Relaxed surfaces of ZnB6N6 (P-62m)

Miller indices refer to the conventional cell with roughly a = 8.6 Å, c = 13.7 Å. A slab's termination, or an adsorbate's site, needn't be the most stable one. Unless it was free, the lattice is the bulk crystal's, which may come from another functional.

A (0001) slab (36 B, 36 N and 6 Zn atoms), relaxed in r2SCAN with the first 48 atoms held:
78
Lattice="8.6582 0 0 -4.3291 7.4982 0 0 0 24.2506" pbc="T T F"
N 0 0 10.42
B 1.443 0 10.42
N 4.329 0 10.42
B 5.772 0 10.42
B -0.722 1.25 10.42
N 2.165 1.25 10.42
B 3.608 1.25 10.42
N 6.494 1.25 10.42
N 0 2.499 10.42
B 1.443 2.5 10.42
N 4.329 2.499 10.42
B 5.772 2.5 10.42
N -2.165 3.749 10.42
B -0.722 3.749 10.42
N 2.165 3.749 10.42
B 3.608 3.749 10.42
B -2.886 4.999 10.42
N 0 4.999 10.42
B 1.443 4.999 10.42
N 4.329 4.999 10.42
N -2.165 6.249 10.42
B -0.721 6.248 10.42
N 2.165 6.249 10.42
B 3.607 6.248 10.42
B 0 0 13.865
N 1.443 0 13.866
B 4.328 0 13.868
N 5.772 0 13.865
N -0.722 1.25 13.866
N 3.608 1.25 13.865
B 2.166 1.25 13.866
B 6.492 1.251 13.866
B 0 2.501 13.866
N 1.443 2.5 13.865
B 4.329 2.499 13.87
N 5.772 2.499 13.865
B -2.164 3.748 13.868
N -0.721 3.749 13.865
N 3.608 3.749 13.865
B 2.165 3.75 13.868
N -2.886 4.998 13.865
B 0 4.999 13.87
N 1.443 4.999 13.865
B 4.329 4.997 13.866
B -2.163 6.248 13.866
N -0.722 6.248 13.865
B 2.163 6.247 13.866
N 3.608 6.248 13.866
B 0 0 6.982
N 1.443 0 6.981
B 4.329 0 6.983
N 5.772 0 6.981
N -0.722 1.25 6.981
B 2.165 1.25 6.983
N 3.608 1.25 6.981
B 6.494 1.25 6.983
B 0 2.499 6.983
N 1.443 2.499 6.981
B 4.329 2.499 6.983
N 5.772 2.499 6.981
B -2.165 3.749 6.983
N -0.722 3.749 6.981
B 2.165 3.749 6.983
N 3.608 3.749 6.981
N -2.886 4.999 6.981
B 0 4.999 6.983
N 1.443 4.999 6.981
B 4.329 4.999 6.983
B -2.165 6.249 6.983
N -0.722 6.249 6.981
B 2.165 6.249 6.983
N 3.608 6.249 6.981
Zn 2.889 0 17.262
Zn 5.786 0 17.26
Zn -1.444 2.502 17.262
Zn 1.436 2.487 17.26
Zn -2.893 5.011 17.26
Zn 2.885 4.997 17.262
